Relaxed structures from a DFT study of SiMe3(OEt) adsorbed on bare β-Mo2N(001)

They can include metastable forms and reference structures, such as a clean host or a free molecule. Learned potentials proposed many of the starting structures, and made any amorphous part.

A slab (C5H14Mo64N32OSi), relaxed in r2SCAN+rVV10 with the first 48 atoms held:
117
Lattice="12.0144 0 0 0 12.0144 0 0 0 30" pbc="T T F"
Mo 3.004 0 5
Mo 9.011 0 5
Mo 0 3.004 5
Mo 6.007 3.004 5
Mo 3.004 6.007 5
Mo 9.011 6.007 5
Mo 0 9.011 5
Mo 6.007 9.011 5
N 4.505 1.502 5.111
N 10.513 1.502 5.111
N 1.502 4.505 5.111
N 7.509 4.505 5.111
N 4.505 7.509 5.111
N 10.513 7.509 5.111
N 1.502 10.513 5.111
N 7.509 10.513 5.111
Mo 0 0 5.221
Mo 6.007 0 5.221
Mo 3.004 3.004 5.221
Mo 9.011 3.004 5.221
Mo 0 6.007 5.221
Mo 6.007 6.007 5.221
Mo 3.004 9.011 5.221
Mo 9.011 9.011 5.221
Mo 1.502 1.502 6.975
Mo 7.509 1.502 6.975
Mo 4.505 4.505 6.975
Mo 10.513 4.505 6.975
Mo 1.502 7.509 6.975
Mo 7.509 7.509 6.975
Mo 4.505 10.513 6.975
Mo 10.513 10.513 6.975
N 3.004 0 7.085
N 9.011 0 7.085
N 0 3.004 7.085
N 6.007 3.004 7.085
N 3.004 6.007 7.085
N 9.011 6.007 7.085
N 0 9.011 7.085
N 6.007 9.011 7.085
Mo 4.505 1.502 7.196
Mo 10.513 1.502 7.196
Mo 1.502 4.505 7.196
Mo 7.509 4.505 7.196
Mo 4.505 7.509 7.196
Mo 10.513 7.509 7.196
Mo 1.502 10.513 7.196
Mo 7.509 10.513 7.196
N 1.505 1.496 9.078
N 7.505 1.499 9.076
N 4.505 4.506 9.08
N 10.514 4.507 9.085
N 1.506 7.517 9.074
N 7.508 7.512 9.081
N 4.501 10.513 9.053
N 10.517 10.511 9.078
Mo 3.003 3.001 9.184
Mo 9.004 3.003 9.187
Mo 0.004 6.012 9.184
Mo 6.011 6.007 9.187
Mo 3.011 9.029 9.187
Mo 9.013 9.007 9.184
Mo 0.008 12.009 9.192
Mo 5.993 12.004 9.165
Mo 9.016 0.004 9.3
Mo 6.006 3.003 9.303
Mo 12.012 3.001 9.305
Mo 3.006 6.008 9.301
Mo 9.011 6.007 9.308
Mo 5.992 9.014 9.319
Mo 12.012 9.009 9.306
Mo 3.011 12.006 9.325
Mo 4.51 1.52 10.964
Mo 10.513 1.505 10.973
Mo 1.503 4.501 10.968
Mo 7.508 4.51 10.974
Mo 4.504 7.488 10.971
Mo 10.509 7.51 10.966
Mo 1.49 10.508 11.002
Mo 7.527 10.521 10.958
Mo 1.506 1.524 11.065
Mo 7.542 1.527 11.063
Mo 4.504 4.504 11.068
Mo 10.515 4.503 11.072
Mo 1.473 7.462 11.057
Mo 7.501 7.516 11.069
Mo 4.522 10.516 11.119
Mo 10.487 10.515 11.065
N 6.023 0.019 11.296
N 11.997 0.017 11.349
N 3.006 8.98 11.308
N 3.005 3.009 11.375
N 9.018 3.018 11.377
N 6.011 6.002 11.373
N 12.002 5.992 11.381
N 9.009 9.004 11.374
H 1.275 9.706 13.129
H 1.935 11.413 13.198
H 6.641 10.286 13.296
O 4.604 10.497 13.457
H 3.378 7.556 13.635
H 6.086 0.704 13.727
C 1.756 10.479 13.76
C 5.92 10.606 14.062
Si 3.374 9.899 14.469
H 1.017 10.722 14.528
C 6.21 12.005 14.543
C 3.543 8.053 14.598
H 7.246 0.046 14.889
H 5.998 9.875 14.875
H 4.533 7.761 14.959
H 2.806 7.649 15.299
H 5.556 0.28 15.364
H 3.394 11.737 16.145
C 3.541 10.656 16.167
H 4.494 10.447 16.655
H 2.755 10.233 16.799

A slab (C5H14Mo64N32OSi), relaxed in r2SCAN+rVV10 with the first 48 atoms held:
117
Lattice="12.0144 0 0 0 12.0144 0 0 0 30" pbc="T T F"
Mo 3.004 0 5
Mo 9.011 0 5
Mo 0 3.004 5
Mo 6.007 3.004 5
Mo 3.004 6.007 5
Mo 9.011 6.007 5
Mo 0 9.011 5
Mo 6.007 9.011 5
N 4.505 1.502 5.111
N 10.513 1.502 5.111
N 1.502 4.505 5.111
N 7.509 4.505 5.111
N 4.505 7.509 5.111
N 10.513 7.509 5.111
N 1.502 10.513 5.111
N 7.509 10.513 5.111
Mo 0 0 5.221
Mo 6.007 0 5.221
Mo 3.004 3.004 5.221
Mo 9.011 3.004 5.221
Mo 0 6.007 5.221
Mo 6.007 6.007 5.221
Mo 3.004 9.011 5.221
Mo 9.011 9.011 5.221
Mo 1.502 1.502 6.975
Mo 7.509 1.502 6.975
Mo 4.505 4.505 6.975
Mo 10.513 4.505 6.975
Mo 1.502 7.509 6.975
Mo 7.509 7.509 6.975
Mo 4.505 10.513 6.975
Mo 10.513 10.513 6.975
N 3.004 0 7.085
N 9.011 0 7.085
N 0 3.004 7.085
N 6.007 3.004 7.085
N 3.004 6.007 7.085
N 9.011 6.007 7.085
N 0 9.011 7.085
N 6.007 9.011 7.085
Mo 4.505 1.502 7.196
Mo 10.513 1.502 7.196
Mo 1.502 4.505 7.196
Mo 7.509 4.505 7.196
Mo 4.505 7.509 7.196
Mo 10.513 7.509 7.196
Mo 1.502 10.513 7.196
Mo 7.509 10.513 7.196
N 1.505 1.501 9.078
N 7.506 1.497 9.078
N 4.504 4.509 9.079
N 10.514 4.505 9.086
N 1.511 7.512 9.078
N 7.502 7.513 9.074
N 4.508 10.509 9.052
N 10.512 10.512 9.081
Mo 12.013 0.003 9.184
Mo 3.003 3.005 9.186
Mo 9.01 2.995 9.188
Mo 0.008 6.008 9.186
Mo 5.997 6.019 9.189
Mo 3.025 9.015 9.186
Mo 9.007 9.012 9.186
Mo 5.999 12 9.17
Mo 0.001 3.004 9.308
Mo 6.012 3.008 9.3
Mo 3.005 6.008 9.309
Mo 9.011 6.005 9.303
Mo 0.003 9.014 9.303
Mo 5.997 9.016 9.325
Mo 3.005 12.001 9.317
Mo 9.009 12.011 9.305
Mo 4.517 1.517 10.956
Mo 10.518 1.501 10.974
Mo 1.505 4.5 10.968
Mo 7.516 4.504 10.971
Mo 4.505 7.504 11.005
Mo 10.511 7.507 10.969
Mo 1.478 10.503 10.966
Mo 7.523 10.519 10.968
Mo 1.503 1.499 11.064
Mo 7.535 1.534 11.066
Mo 4.504 4.48 11.066
Mo 10.51 4.509 11.073
Mo 1.454 7.486 11.064
Mo 7.536 7.505 11.058
Mo 4.494 10.527 11.118
Mo 10.513 10.512 11.07
N 6.029 0.01 11.308
N 6.025 5.987 11.341
N 2.967 9.013 11.314
N 12.011 0.004 11.37
N 2.999 2.996 11.379
N 9.027 3.011 11.378
N 12.003 5.992 11.38
N 9.02 9.007 11.371
H 5.437 7.434 13.157
H 4.563 0.69 13.262
H 3.67 7.82 13.346
O 4.426 10.658 13.447
H 2.151 0.032 13.526
H 7.411 9.521 13.603
C 4.654 7.808 13.837
C 4.232 11.978 14.017
C 2.794 0.191 14.4
Si 5.098 9.493 14.486
H 4.584 7.069 14.64
C 6.936 9.765 14.562
H 2.659 1.22 14.74
H 7.191 10.8 14.804
H 4.906 0.092 14.871
H 2.475 11.529 15.193
H 7.395 9.123 15.318
H 3.271 9.449 16.165
C 4.34 9.67 16.182
H 4.48 10.651 16.639
H 4.813 8.936 16.84

A slab (C5H14Mo64N32OSi), relaxed in r2SCAN+rVV10 with the first 48 atoms held:
117
Lattice="12.0144 0 0 0 12.0144 0 0 0 30" pbc="T T F"
Mo 3.004 0 5
Mo 9.011 0 5
Mo 0 3.004 5
Mo 6.007 3.004 5
Mo 3.004 6.007 5
Mo 9.011 6.007 5
Mo 0 9.011 5
Mo 6.007 9.011 5
N 4.505 1.502 5.111
N 10.513 1.502 5.111
N 1.502 4.505 5.111
N 7.509 4.505 5.111
N 4.505 7.509 5.111
N 10.513 7.509 5.111
N 1.502 10.513 5.111
N 7.509 10.513 5.111
Mo 0 0 5.221
Mo 6.007 0 5.221
Mo 3.004 3.004 5.221
Mo 9.011 3.004 5.221
Mo 0 6.007 5.221
Mo 6.007 6.007 5.221
Mo 3.004 9.011 5.221
Mo 9.011 9.011 5.221
Mo 1.502 1.502 6.975
Mo 7.509 1.502 6.975
Mo 4.505 4.505 6.975
Mo 10.513 4.505 6.975
Mo 1.502 7.509 6.975
Mo 7.509 7.509 6.975
Mo 4.505 10.513 6.975
Mo 10.513 10.513 6.975
N 3.004 0 7.085
N 9.011 0 7.085
N 0 3.004 7.085
N 6.007 3.004 7.085
N 3.004 6.007 7.085
N 9.011 6.007 7.085
N 0 9.011 7.085
N 6.007 9.011 7.085
Mo 4.505 1.502 7.196
Mo 10.513 1.502 7.196
Mo 1.502 4.505 7.196
Mo 7.509 4.505 7.196
Mo 4.505 7.509 7.196
Mo 10.513 7.509 7.196
Mo 1.502 10.513 7.196
Mo 7.509 10.513 7.196
N 4.508 10.51 9.049
N 1.503 1.5 9.078
N 7.505 1.492 9.079
N 4.505 4.509 9.08
N 10.513 4.505 9.087
N 1.51 7.514 9.079
N 7.502 7.517 9.071
N 10.51 10.514 9.079
Mo 12.013 0.002 9.187
Mo 2.998 3.01 9.183
Mo 9.008 2.995 9.187
Mo 0.009 6.009 9.188
Mo 5.998 6.019 9.187
Mo 3.024 9.019 9.18
Mo 8.998 9.022 9.186
Mo 6.002 11.991 9.182
Mo 6.006 3.003 9.302
Mo 12.013 3.004 9.307
Mo 3.007 6.01 9.306
Mo 9.012 6.006 9.301
Mo 5.998 9.019 9.326
Mo 12.012 9.009 9.301
Mo 3.01 12.011 9.319
Mo 9.008 12.012 9.307
Mo 4.516 1.526 10.961
Mo 10.514 1.502 10.97
Mo 1.502 4.503 10.971
Mo 7.513 4.505 10.97
Mo 4.507 7.502 10.992
Mo 10.514 7.504 10.967
Mo 1.483 10.505 10.964
Mo 7.513 10.512 10.999
Mo 1.504 1.504 11.063
Mo 7.533 1.546 11.067
Mo 4.503 4.49 11.068
Mo 10.508 4.509 11.074
Mo 1.459 7.478 11.065
Mo 7.527 7.485 11.054
Mo 4.49 10.529 11.122
Mo 10.526 10.515 11.065
N 6.011 0.035 11.312
N 2.98 8.996 11.306
N 9.027 8.997 11.347
N 0 0.009 11.374
N 2.997 3.005 11.373
N 9.026 3.015 11.381
N 6.016 5.992 11.355
N 12.002 5.99 11.383
H 3.208 0.297 13.321
H 1.7 10.28 13.339
H 7.199 11.058 13.345
H 4.045 7.827 13.427
H 7.711 9.334 13.408
O 4.392 10.655 13.412
H 5.75 7.313 13.58
C 7.175 10.127 13.939
C 3.375 11.486 14.023
C 4.951 7.891 14.054
C 2.093 10.729 14.264
Si 5.409 9.679 14.354
H 1.327 11.401 14.654
H 7.754 10.353 14.839
H 4.692 7.379 14.986
H 2.232 9.903 14.966
H 3.77 11.898 14.954
C 5.131 10.084 16.156
H 5.416 11.109 16.404
H 4.106 9.92 16.491
H 5.774 9.421 16.743

A slab (C5H14Mo64N32OSi), relaxed in r2SCAN+rVV10 with the first 48 atoms held:
117
Lattice="12.0144 0 0 0 12.0144 0 0 0 30" pbc="T T F"
Mo 3.004 0 5
Mo 9.011 0 5
Mo 0 3.004 5
Mo 6.007 3.004 5
Mo 3.004 6.007 5
Mo 9.011 6.007 5
Mo 0 9.011 5
Mo 6.007 9.011 5
N 4.505 1.502 5.111
N 10.513 1.502 5.111
N 1.502 4.505 5.111
N 7.509 4.505 5.111
N 4.505 7.509 5.111
N 10.513 7.509 5.111
N 1.502 10.513 5.111
N 7.509 10.513 5.111
Mo 0 0 5.221
Mo 6.007 0 5.221
Mo 3.004 3.004 5.221
Mo 9.011 3.004 5.221
Mo 0 6.007 5.221
Mo 6.007 6.007 5.221
Mo 3.004 9.011 5.221
Mo 9.011 9.011 5.221
Mo 1.502 1.502 6.975
Mo 7.509 1.502 6.975
Mo 4.505 4.505 6.975
Mo 10.513 4.505 6.975
Mo 1.502 7.509 6.975
Mo 7.509 7.509 6.975
Mo 4.505 10.513 6.975
Mo 10.513 10.513 6.975
N 3.004 0 7.085
N 9.011 0 7.085
N 0 3.004 7.085
N 6.007 3.004 7.085
N 3.004 6.007 7.085
N 9.011 6.007 7.085
N 0 9.011 7.085
N 6.007 9.011 7.085
Mo 4.505 1.502 7.196
Mo 10.513 1.502 7.196
Mo 1.502 4.505 7.196
Mo 7.509 4.505 7.196
Mo 4.505 7.509 7.196
Mo 10.513 7.509 7.196
Mo 1.502 10.513 7.196
Mo 7.509 10.513 7.196
N 1.505 1.499 9.049
N 7.507 1.503 9.079
N 4.502 4.496 9.079
N 10.514 4.504 9.078
N 1.501 7.513 9.079
N 7.51 7.509 9.086
N 4.499 10.521 9.071
N 10.521 10.518 9.079
Mo 0.021 0.009 9.181
Mo 5.995 0.011 9.185
Mo 2.999 2.98 9.181
Mo 9.009 3.006 9.187
Mo 6.005 5.998 9.187
Mo 12.009 6.013 9.183
Mo 2.994 9.023 9.186
Mo 9.02 9.013 9.187
Mo 2.995 0.008 9.326
Mo 0.007 3 9.319
Mo 6.005 3.002 9.307
Mo 3.003 6.007 9.302
Mo 9.01 6.008 9.307
Mo 0.003 9.014 9.306
Mo 6.008 9.01 9.301
Mo 9.009 12.013 9.301
Mo 4.51 1.502 10.999
Mo 10.495 1.495 10.965
Mo 1.512 4.529 10.961
Mo 7.511 4.506 10.97
Mo 4.51 7.508 10.969
Mo 10.514 7.507 10.971
Mo 1.504 10.506 10.992
Mo 7.511 10.507 10.967
Mo 1.487 1.516 11.122
Mo 7.524 1.504 11.065
Mo 10.515 4.507 11.063
Mo 4.529 4.55 11.066
Mo 1.5 7.493 11.068
Mo 7.505 7.513 11.073
Mo 4.524 10.489 11.053
Mo 10.47 10.483 11.066
N 3.007 3.038 11.311
N 6.025 12 11.345
N 11.99 12 11.309
N 9.011 3.013 11.374
N 6.023 6.019 11.381
N 12.008 6.008 11.374
N 3.013 8.995 11.354
N 8.999 8.993 11.383
H 4.211 2.046 13.329
H 0.252 3.318 13.333
H 4.731 0.324 13.399
H 10.713 1.332 13.36
O 1.404 1.639 13.413
H 1.064 10.823 13.421
H 2.77 10.312 13.571
C 4.191 1.117 13.926
C 0.409 2.49 14.033
C 1.972 10.889 14.046
Si 2.428 0.662 14.347
C 11.132 1.755 14.286
H 10.386 2.436 14.7
H 4.771 1.351 14.825
H 11.266 0.916 14.972
H 0.821 2.893 14.961
H 1.715 10.377 14.979
C 2.161 1.059 16.152
H 2.449 2.082 16.405
H 1.138 0.894 16.493
H 2.807 0.391 16.73

A slab (C5H14Mo64N32OSi), relaxed in rev-vdW-DF2 with the first 48 atoms held:
117
Lattice="12.0456 0 0 0 12.0456 0 0 0 30.078" pbc="T T F"
Mo 3.012 0 5.013
Mo 9.034 0 5.013
Mo 0 3.012 5.013
Mo 6.023 3.012 5.013
Mo 3.012 6.023 5.013
Mo 9.034 6.023 5.013
Mo 0 9.034 5.013
Mo 6.023 9.034 5.013
N 4.517 1.506 5.124
N 10.54 1.506 5.124
N 1.506 4.517 5.124
N 7.529 4.517 5.124
N 4.517 7.529 5.124
N 10.54 7.529 5.124
N 1.506 10.54 5.124
N 7.529 10.54 5.124
Mo 0 0 5.235
Mo 6.023 0 5.235
Mo 3.012 3.012 5.235
Mo 9.034 3.012 5.235
Mo 0 6.023 5.235
Mo 6.023 6.023 5.235
Mo 3.012 9.034 5.235
Mo 9.034 9.034 5.235
Mo 1.506 1.506 6.993
Mo 7.529 1.506 6.993
Mo 4.517 4.517 6.993
Mo 10.54 4.517 6.993
Mo 1.506 7.529 6.993
Mo 7.529 7.529 6.993
Mo 4.517 10.54 6.993
Mo 10.54 10.54 6.993
N 3.012 0 7.103
N 9.034 0 7.103
N 0 3.012 7.103
N 6.023 3.012 7.103
N 3.012 6.023 7.103
N 9.034 6.023 7.103
N 0 9.034 7.103
N 6.023 9.034 7.103
Mo 4.517 1.506 7.215
Mo 10.54 1.506 7.215
Mo 1.506 4.517 7.215
Mo 7.529 4.517 7.215
Mo 4.517 7.529 7.215
Mo 10.54 7.529 7.215
Mo 1.506 10.54 7.215
Mo 7.529 10.54 7.215
N 1.509 1.5 9.105
N 7.526 1.504 9.101
N 4.517 4.517 9.105
N 10.541 4.518 9.109
N 1.509 7.535 9.1
N 7.527 7.532 9.107
N 4.514 10.541 9.084
N 10.544 10.539 9.104
Mo 3.01 3.01 9.206
Mo 9.029 3.011 9.207
Mo 0.003 6.025 9.206
Mo 6.027 6.023 9.208
Mo 9.035 9.03 9.206
Mo 3.017 9.05 9.212
Mo 0.008 12.041 9.216
Mo 6.011 12.037 9.193
Mo 9.039 0.003 9.32
Mo 6.021 3.01 9.323
Mo 12.044 3.009 9.325
Mo 3.013 6.023 9.321
Mo 9.034 6.023 9.328
Mo 6.01 9.037 9.339
Mo 12.043 9.033 9.325
Mo 3.019 12.038 9.344
Mo 4.521 1.523 11.003
Mo 10.539 1.509 11.012
Mo 1.506 4.514 11.008
Mo 7.528 4.52 11.014
Mo 4.516 7.507 11.007
Mo 10.538 7.529 11.006
Mo 1.494 10.536 11.036
Mo 7.546 10.546 10.996
Mo 1.511 1.527 11.098
Mo 7.556 1.527 11.096
Mo 4.515 4.516 11.101
Mo 10.542 4.516 11.104
Mo 1.479 7.486 11.091
Mo 7.523 7.533 11.102
Mo 10.517 10.54 11.098
Mo 4.533 10.543 11.156
N 6.038 0.018 11.325
N 3.014 9.005 11.334
N 12.03 0.015 11.37
N 3.013 3.017 11.393
N 9.04 3.024 11.394
N 6.027 6.017 11.389
N 12.035 6.009 11.398
N 9.034 9.027 11.391
H 1.284 9.733 13.151
H 6.664 10.283 13.332
H 1.933 11.463 13.253
O 4.618 10.513 13.5
H 3.387 7.567 13.7
H 6.144 0.687 13.782
C 1.754 10.512 13.801
C 5.942 10.608 14.108
Si 3.372 9.925 14.528
H 0.997 10.733 14.57
C 6.251 12.005 14.599
C 3.529 8.07 14.672
H 6.017 9.864 14.921
H 7.293 12.042 14.955
H 4.514 7.773 15.066
H 5.593 0.26 15.425
H 2.764 7.675 15.36
C 3.541 10.701 16.227
H 3.41 11.792 16.195
H 4.496 10.479 16.724
H 2.74 10.291 16.863

A slab (C5H14Mo64N32OSi), relaxed in vdW-DF2 with the first 48 atoms held:
117
Lattice="12.3616 0 0 0 12.3616 0 0 0 30.867" pbc="T T F"
Mo 3.091 0 5.144
Mo 9.271 0 5.144
Mo 0 3.091 5.144
Mo 6.181 3.091 5.144
Mo 3.091 6.181 5.144
Mo 9.271 6.181 5.144
Mo 0 9.271 5.144
Mo 6.181 9.271 5.144
N 4.635 1.545 5.259
N 10.817 1.545 5.259
N 1.545 4.635 5.259
N 7.726 4.635 5.259
N 4.635 7.726 5.259
N 10.817 7.726 5.259
N 1.545 10.817 5.259
N 7.726 10.817 5.259
Mo 0 0 5.372
Mo 6.181 0 5.372
Mo 3.091 3.091 5.372
Mo 9.271 3.091 5.372
Mo 0 6.181 5.372
Mo 6.181 6.181 5.372
Mo 3.091 9.271 5.372
Mo 9.271 9.271 5.372
Mo 1.545 1.545 7.177
Mo 7.726 1.545 7.177
Mo 4.635 4.635 7.177
Mo 10.817 4.635 7.177
Mo 1.545 7.726 7.177
Mo 7.726 7.726 7.177
Mo 4.635 10.817 7.177
Mo 10.817 10.817 7.177
N 3.091 0 7.29
N 9.271 0 7.29
N 0 3.091 7.29
N 6.181 3.091 7.29
N 3.091 6.181 7.29
N 9.271 6.181 7.29
N 0 9.271 7.29
N 6.181 9.271 7.29
Mo 4.635 1.545 7.404
Mo 10.817 1.545 7.404
Mo 1.545 4.635 7.404
Mo 7.726 4.635 7.404
Mo 4.635 7.726 7.404
Mo 10.817 7.726 7.404
Mo 1.545 10.817 7.404
Mo 7.726 10.817 7.404
N 4.634 10.818 9.344
N 1.549 1.54 9.359
N 7.721 1.541 9.352
N 4.635 4.636 9.358
N 10.817 4.636 9.366
N 1.553 7.736 9.357
N 7.724 7.73 9.36
N 10.82 10.816 9.356
Mo 6.166 12.351 9.443
Mo 3.089 3.088 9.459
Mo 9.265 3.087 9.461
Mo 0.004 6.184 9.459
Mo 6.184 6.183 9.459
Mo 3.106 9.291 9.474
Mo 9.273 9.266 9.458
Mo 0.008 12.359 9.465
Mo 9.279 0.006 9.607
Mo 0.001 3.09 9.617
Mo 6.184 3.095 9.612
Mo 3.087 6.178 9.612
Mo 9.269 6.179 9.618
Mo 6.164 9.272 9.634
Mo 12.354 9.263 9.612
Mo 3.1 12.355 9.635
Mo 10.824 1.542 11.319
Mo 4.647 1.561 11.312
Mo 1.547 4.63 11.318
Mo 7.724 4.643 11.321
Mo 4.63 7.705 11.318
Mo 10.812 7.727 11.316
Mo 1.527 10.81 11.319
Mo 7.745 10.83 11.3
Mo 1.559 1.558 11.409
Mo 7.77 1.581 11.402
Mo 4.634 4.631 11.409
Mo 10.818 4.634 11.415
Mo 1.505 7.68 11.403
Mo 7.717 7.734 11.411
Mo 10.794 10.813 11.405
Mo 4.629 10.814 11.473
N 6.197 0.02 11.621
N 12.355 0.007 11.683
N 3.092 3.095 11.702
N 9.285 3.106 11.707
N 6.183 6.176 11.695
N 12.346 6.163 11.71
N 3.075 9.237 11.659
N 9.269 9.264 11.699
H 1.448 10.236 13.689
H 6.797 10.648 13.743
O 4.743 10.805 13.995
H 6.236 0.717 14.204
H 3.452 7.873 14.207
H 1.873 11.881 14.263
C 1.853 10.821 14.528
C 6.117 10.946 14.546
C 6.407 0.007 15.013
Si 3.543 10.215 15.09
C 3.664 8.338 15.174
H 7.457 0.077 15.314
H 1.13 10.698 15.342
H 6.25 10.222 15.355
H 4.662 8.014 15.487
H 5.788 0.29 15.864
H 2.946 7.939 15.898
C 3.832 10.93 16.819
H 3.717 12.017 16.836
H 4.808 10.683 17.241
H 3.074 10.51 17.488
